Relaxed crystal structures

BaSr5As3 (Cmmm), relaxed in r2SCAN:
{"group": "Cmmm", "cell": {"a": 6.296, "b": 19.737, "c": 6.239}, "sites": [["Ba", "2a", 0, 0, 0], ["Sr", "2c", 0.5, 0, 0.5], ["Sr", "4i", 0, 0.3459, 0], ["Sr", "4j", 0, 0.1824, 0.5], ["As", "2b", 0.5, 0, 0], ["As", "4j", 0, 0.3377, 0.5]]}

BaSr5As3 (Fmmm), relaxed in r2SCAN:
{"group": "Fmmm", "cell": {"a": 6.908, "b": 20.742, "c": 17.063}, "sites": [["Ba", "8i", 0, 0, 0.1811], ["Sr", "16m", 0, 0.3304, 0.1805], ["Sr", "16o", 0.2515, 0.0838, 0], ["Sr", "8e", 0.25, 0.25, 0], ["As", "8i", 0, 0, 0.3716], ["As", "16m", 0, 0.3309, 0.3662]]}

BaSr5As3 (Cm), relaxed in r2SCAN:
{"group": "Cm", "cell": {"a": 8.019, "b": 13.868, "c": 7.702, "beta": 110.36}, "sites": [["Ba", "2a", 0.752, 0, 0.255], ["Sr", "4b", 0.7356, 0.3356, 0.2269], ["Sr", "2a", 0.2686, 0, 0.7945], ["Sr", "4b", 0.255, 0.3305, 0.7939], ["As", "2a", -0.0043, 0, -0.0041], ["As", "4b", -0.0009, 0.3322, 0.0151]]}

BaSr5As3 (R-3), relaxed in r2SCAN:
{"group": "R-3", "cell": {"a": 9.04, "c": 105.356}, "sites": [["Ba", "18f", 0.2508, -0.0272, 0.1536], ["Ba", "6c", 0, 0, 0.4725], ["Sr", "6c", 0, 0, 0.437], ["Sr", "6c", 0, 0, 0.4023], ["Sr", "6c", 0, 0, 0.3678], ["Sr", "6c", 0, 0, 0.3333], ["Sr", "6c", 0, 0, 0.2989], ["Sr", "6c", 0, 0, 0.2644], ["Sr", "6c", 0, 0, 0.2297], ["Sr", "6c", 0, 0, 0.1944], ["Sr", "18f", 0.2546, 0, 0.0171], ["Sr", "18f", 0.7451, 0, 0.0511], ["Sr", "18f", 0.2556, 0.0001, 0.0848], ["Sr", "18f", 0.7467, 0.0012, 0.1184], ["As", "18f", 0.609, 0, 0.0173], ["As", "18f", 0.3909, 0.0001, 0.0518], ["As", "18f", 0.6096, -0.0002, 0.0863], ["As", "18f", 0.396, 0.0023, 0.1212]]}

BaSr5As3 (P1), relaxed in r2SCAN:
{"group": "P1", "cell": {"a": 8.879, "b": 8.931, "c": 23.655, "alpha": 89.67, "beta": 89.79, "gamma": 60.46}, "sites": [["Ba", "1a", 0, 0, 0], ["Ba", "1a", 0.0829, 0.5276, 0.9508], ["Ba", "1a", 0.3278, 0.0072, 0.864], ["Ba", "1a", 0.6054, 0.2599, 0.8779], ["Ba", "1a", 0.7276, 0.5782, 0.8107], ["Sr", "1a", 0.0186, 0.9152, 0.6435], ["Sr", "1a", 0.0455, 0.3019, 0.1083], ["Sr", "1a", 0.0591, 0.539, 0.2722], ["Sr", "1a", 0.0641, 0.2736, 0.4119], ["Sr", "1a", 0.071, 0.5175, 0.5789], ["Sr", "1a", 0.0827, 0.2426, 0.7093], ["Sr", "1a", 0.2981, 0.5545, 0.1073], ["Sr", "1a", 0.3117, 0.0283, 0.2336], ["Sr", "1a", 0.3191, 0.5301, 0.421], ["Sr", "1a", 0.3275, 0.0058, 0.5448], ["Sr", "1a", 0.3348, 0.4866, 0.7344], ["Sr", "1a", 0.5347, 0.065, 0.0554], ["Sr", "1a", 0.5695, 0.2862, 0.2331], ["Sr", "1a", 0.574, 0.0201, 0.3843], ["Sr", "1a", 0.5836, 0.2603, 0.5524], ["Sr", "1a", 0.5874, 0.9955, 0.7035], ["Sr", "1a", 0.6106, 0.6084, 0.0071], ["Sr", "1a", 0.6291, 0.6013, 0.3261], ["Sr", "1a", 0.6396, 0.5838, 0.646], ["Sr", "1a", 0.6525, 0.651, 0.1657], ["Sr", "1a", 0.6741, 0.6087, 0.4855], ["Sr", "1a", 0.9484, 0.9457, 0.1641], ["Sr", "1a", 0.9716, 0.9263, 0.4846], ["Sr", "1a", 0.9862, 0.8811, 0.8019], ["Sr", "1a", 0.9972, 0.9582, 0.3253], ["As", "1a", 0.3057, 0.9036, 0.0954], ["As", "1a", 0.3091, 0.6772, 0.243], ["As", "1a", 0.3201, 0.8819, 0.4099], ["As", "1a", 0.328, 0.6534, 0.5588], ["As", "1a", 0.3332, 0.8427, 0.7336], ["As", "1a", 0.6947, 0.2983, 0.095], ["As", "1a", 0.7053, 0.893, 0.2548], ["As", "1a", 0.7121, 0.2726, 0.4116], ["As", "1a", 0.7166, 0.8701, 0.5686], ["As", "1a", 0.7402, 0.2428, 0.736], ["As", "1a", 0.8948, 0.7035, 0.0741], ["As", "1a", 0.9208, 0.2886, 0.2456], ["As", "1a", 0.9268, 0.6663, 0.4016], ["As", "1a", 0.937, 0.258, 0.5676], ["As", "1a", 0.9415, 0.6426, 0.7101]]}

Sr5As3 (C2/m), relaxed in r2SCAN:
{"group": "C2/m", "cell": {"a": 8.952, "b": 15.371, "c": 7.53, "beta": 88.6}, "sites": [["Sr", "4i", 0.2533, 0, 0.174], ["Sr", "8j", 0.8705, 0.1278, 0.2972], ["Sr", "4g", 0, 0.317, 0], ["Sr", "4h", 0, 0.3491, 0.5], ["As", "4i", 0.607, 0, 0.2301], ["As", "8j", 0.1961, 0.1952, 0.2649]]}

BaSr5As3 (P-1), relaxed in r2SCAN:
{"group": "P-1", "cell": {"a": 9.028, "b": 9.001, "c": 35.911, "alpha": 97.48, "beta": 89.28, "gamma": 120.1}, "sites": [["Ba", "2i", 0.4754, 0.9348, 0.4175], ["Ba", "2i", 0.4088, 0.2727, 0.4596], ["Ba", "2i", 0.186, 0.5779, 0.4639], ["Ba", "2i", 0.8759, 0.0481, 0.4628], ["Sr", "2i", 0.2683, 0.0256, 0.0389], ["Sr", "2i", 0.0215, 0.2946, 0.0601], ["Sr", "2i", 0.7664, 0.7843, 0.0596], ["Sr", "2i", 0.8066, 0.1097, 0.1668], ["Sr", "2i", 0.0554, 0.8427, 0.149], ["Sr", "2i", 0.3108, 0.3537, 0.1497], ["Sr", "2i", 0.3455, 0.1636, 0.2487], ["Sr", "2i", 0.0946, 0.4279, 0.2626], ["Sr", "2i", 0.839, 0.9162, 0.2615], ["Sr", "2i", 0.8769, 0.2391, 0.3622], ["Sr", "2i", 0.1247, 0.9773, 0.3543], ["Sr", "2i", 0.3811, 0.4868, 0.3552], ["Sr", "2i", 0.3191, 0.6394, 0], ["Sr", "2i", 0.3831, 0.7598, 0.1039], ["Sr", "2i", 0.6904, 0.3769, 0.1039], ["Sr", "2i", 0.397, 0.7831, 0.2077], ["Sr", "2i", 0.752, 0.4895, 0.2077], ["Sr", "2i", 0.4512, 0.8854, 0.3118], ["Sr", "2i", 0.7688, 0.5244, 0.3118], ["Sr", "2i", 0.8142, 0.6105, 0.4174], ["As", "2i", 0.6261, 0.0322, 0.0488], ["As", "2i", 0.4117, 0.4268, 0.0547], ["As", "2i", 0.021, 0.6454, 0.0548], ["As", "2i", 0.4507, 0.1052, 0.1601], ["As", "2i", 0.666, 0.7117, 0.1547], ["As", "2i", 0.0556, 0.4914, 0.1543], ["As", "2i", 0.7026, 0.1693, 0.2581], ["As", "2i", 0.4855, 0.5632, 0.2616], ["As", "2i", 0.0949, 0.781, 0.2618], ["As", "2i", 0.5258, 0.2425, 0.366], ["As", "2i", 0.7354, 0.8428, 0.3639], ["As", "2i", 0.1264, 0.6324, 0.3635]]}

BaSr5As3 (P-1), relaxed in r2SCAN:
{"group": "P-1", "cell": {"a": 8.965, "b": 7.57, "c": 38.303, "alpha": 88.48, "beta": 89.28, "gamma": 88.71}, "sites": [["Ba", "2i", 0.8808, -0.0606, 0.4472], ["Ba", "2i", 0.6257, 0.4433, 0.4451], ["Ba", "2i", 0.1173, 0.397, 0.4534], ["Ba", "2i", 0.3916, 0.8921, 0.4577], ["Sr", "2i", 0.4989, 0.1597, 0.1004], ["Sr", "2i", 0.9906, 0.814, 0.1003], ["Sr", "2i", 0.1131, 0.2731, 0.1515], ["Sr", "2i", 0.1176, 0.2928, 0.0489], ["Sr", "2i", 0.3725, 0.6775, 0.1513], ["Sr", "2i", 0.3776, 0.6956, 0.0488], ["Sr", "2i", 0.738, -0.0211, 0.1737], ["Sr", "2i", 0.7489, -0.0037, 0.0268], ["Sr", "2i", 0.7441, 0.4793, 0.1611], ["Sr", "2i", 0.7478, 0.4946, 0.0399], ["Sr", "2i", -0.0095, 0.1448, 0.3006], ["Sr", "2i", 0.4814, 0.7842, 0.2993], ["Sr", "2i", 0.6223, 0.1315, 0.3601], ["Sr", "2i", 0.6109, 0.2749, 0.2512], ["Sr", "2i", 0.8507, 0.6228, 0.3544], ["Sr", "2i", 0.8684, 0.6849, 0.2496], ["Sr", "2i", 0.2144, -0.0424, 0.3688], ["Sr", "2i", 0.2426, -0.0303, 0.2272], ["Sr", "2i", 0.2627, 0.46, 0.3568], ["Sr", "2i", 0.236, 0.4667, 0.2394], ["As", "2i", 0.8517, 0.2169, 0.1003], ["As", "2i", 0.6381, 0.7564, 0.1003], ["As", "2i", 0.4385, 0.2422, 0.179], ["As", "2i", 0.4449, 0.2618, 0.022], ["As", "2i", 0.0458, 0.7121, 0.1785], ["As", "2i", 0.0529, 0.7321, 0.022], ["As", "2i", 0.3497, 0.1852, 0.3009], ["As", "2i", 0.1255, 0.7275, 0.301], ["As", "2i", 0.9479, 0.2393, 0.3805], ["As", "2i", 0.9359, 0.2326, 0.2226], ["As", "2i", 0.5245, 0.735, 0.3804], ["As", "2i", 0.5438, 0.7033, 0.222]]}

BaSr5As3 (P-1), relaxed in r2SCAN:
{"group": "P-1", "cell": {"a": 8.976, "b": 7.483, "c": 20.084, "alpha": 79.33, "beta": 101.31, "gamma": 88.92}, "sites": [["Ba", "2i", 0.6413, 0.7544, 0.5033], ["Ba", "2i", 0.8217, 0.2557, 0.4955], ["Sr", "2i", 0.5999, 0.1142, 0.2], ["Sr", "2i", 0.084, 0.7176, 0.1977], ["Sr", "2i", 0.2842, 0.0307, 0.3149], ["Sr", "2i", 0.1701, 0.2755, 0.1005], ["Sr", "2i", 0.5043, 0.5291, 0.3073], ["Sr", "2i", 0.423, 0.7377, 0.0979], ["Sr", "2i", 0.88, 0.8409, 0.3341], ["Sr", "2i", 0.7964, 0.9712, 0.0585], ["Sr", "2i", 0.9241, 0.3523, 0.3134], ["Sr", "2i", 0.765, 0.4651, 0.0725], ["As", "2i", 0.9576, 0.1327, 0.1993], ["As", "2i", 0.7297, 0.6679, 0.2], ["As", "2i", 0.6285, 0.1158, 0.3582], ["As", "2i", 0.4648, 0.2201, 0.0437], ["As", "2i", 0.2026, 0.6081, 0.3576], ["As", "2i", 0.0738, 0.7113, 0.0424]]}

BaSr5As3 (P1), relaxed in r2SCAN:
{"group": "P1", "cell": {"a": 9.15, "b": 8.77, "c": 23.276, "alpha": 90.06, "beta": 88.85, "gamma": 119.34}, "sites": [["Ba", "1a", 0.7645, 0.0129, 0.2836], ["Ba", "1a", 0.7591, 0.0132, 0.6165], ["Ba", "1a", 0.7659, 0.0142, 0.9509], ["Ba", "1a", 0.2571, 0.2602, 0.2428], ["Ba", "1a", 0.2544, 0.258, 0.5776], ["Sr", "1a", 0.2574, 0.254, 0.9047], ["Sr", "1a", 0.2475, -0.0014, 0.0642], ["Sr", "1a", 0.2443, -0.0032, 0.4017], ["Sr", "1a", 0.247, -0.001, 0.7374], ["Sr", "1a", 0.0097, 0.2636, 0.094], ["Sr", "1a", 0.0078, 0.2611, 0.4293], ["Sr", "1a", 0.0067, 0.2592, 0.7679], ["Sr", "1a", 0.7606, 0.7583, 0.1204], ["Sr", "1a", 0.762, 0.7599, 0.4545], ["Sr", "1a", 0.7599, 0.7589, 0.7852], ["Sr", "1a", 0.011, 0.7203, 0.2498], ["Sr", "1a", 0.0069, 0.7185, 0.5843], ["Sr", "1a", 0.0088, 0.7325, 0.9107], ["Sr", "1a", 0.3614, 0.6496, 0.0119], ["Sr", "1a", 0.3678, 0.6604, 0.3484], ["Sr", "1a", 0.3592, 0.6587, 0.6822], ["Sr", "1a", 0.6575, 0.3687, 0.0136], ["Sr", "1a", 0.6585, 0.365, 0.3495], ["Sr", "1a", 0.6592, 0.3647, 0.6827], ["Sr", "1a", 0.368, 0.7183, 0.1753], ["Sr", "1a", 0.366, 0.7154, 0.5098], ["Sr", "1a", 0.3687, 0.7133, 0.8431], ["Sr", "1a", 0.6454, 0.2979, 0.1758], ["Sr", "1a", 0.6435, 0.2987, 0.5099], ["Sr", "1a", 0.6449, 0.2973, 0.8427], ["As", "1a", 0.6094, 0.0076, 0.0881], ["As", "1a", 0.6093, 0.0073, 0.4231], ["As", "1a", 0.6095, 0.0062, 0.7544], ["As", "1a", 0.4059, 0.4023, 0.1027], ["As", "1a", 0.4041, 0.4018, 0.4351], ["As", "1a", 0.4034, 0.4022, 0.7668], ["As", "1a", 0.0111, 0.6123, 0.1118], ["As", "1a", 0.008, 0.6089, 0.4451], ["As", "1a", 0.0044, 0.6074, 0.7699], ["As", "1a", 0.3952, -0.0049, 0.2709], ["As", "1a", 0.39, -0.0076, 0.6038], ["As", "1a", 0.3926, -0.0026, 0.9347], ["As", "1a", 0.626, 0.6111, 0.2555], ["As", "1a", 0.6223, 0.6107, 0.5884], ["As", "1a", 0.6159, 0.6058, 0.919]]}

BaSr5As3 (C2/c), relaxed in r2SCAN:
{"group": "C2/c", "cell": {"a": 13.06, "b": 9.629, "c": 22.194, "beta": 99.73}, "sites": [["Ba", "8f", 0.1692, 0.0745, 0.0105], ["Sr", "8f", 0.0056, 0.4291, 0.6615], ["Sr", "8f", 0.076, 0.1644, 0.1667], ["Sr", "8f", 0.086, 0.3296, 0.5024], ["Sr", "8f", 0.1701, 0.0893, 0.8241], ["Sr", "8f", 0.2456, 0.3156, 0.3323], ["As", "8f", 0.0236, 0.1249, 0.602], ["As", "8f", 0.1357, 0.3893, 0.0727], ["As", "8f", 0.1949, 0.3951, 0.7683]]}
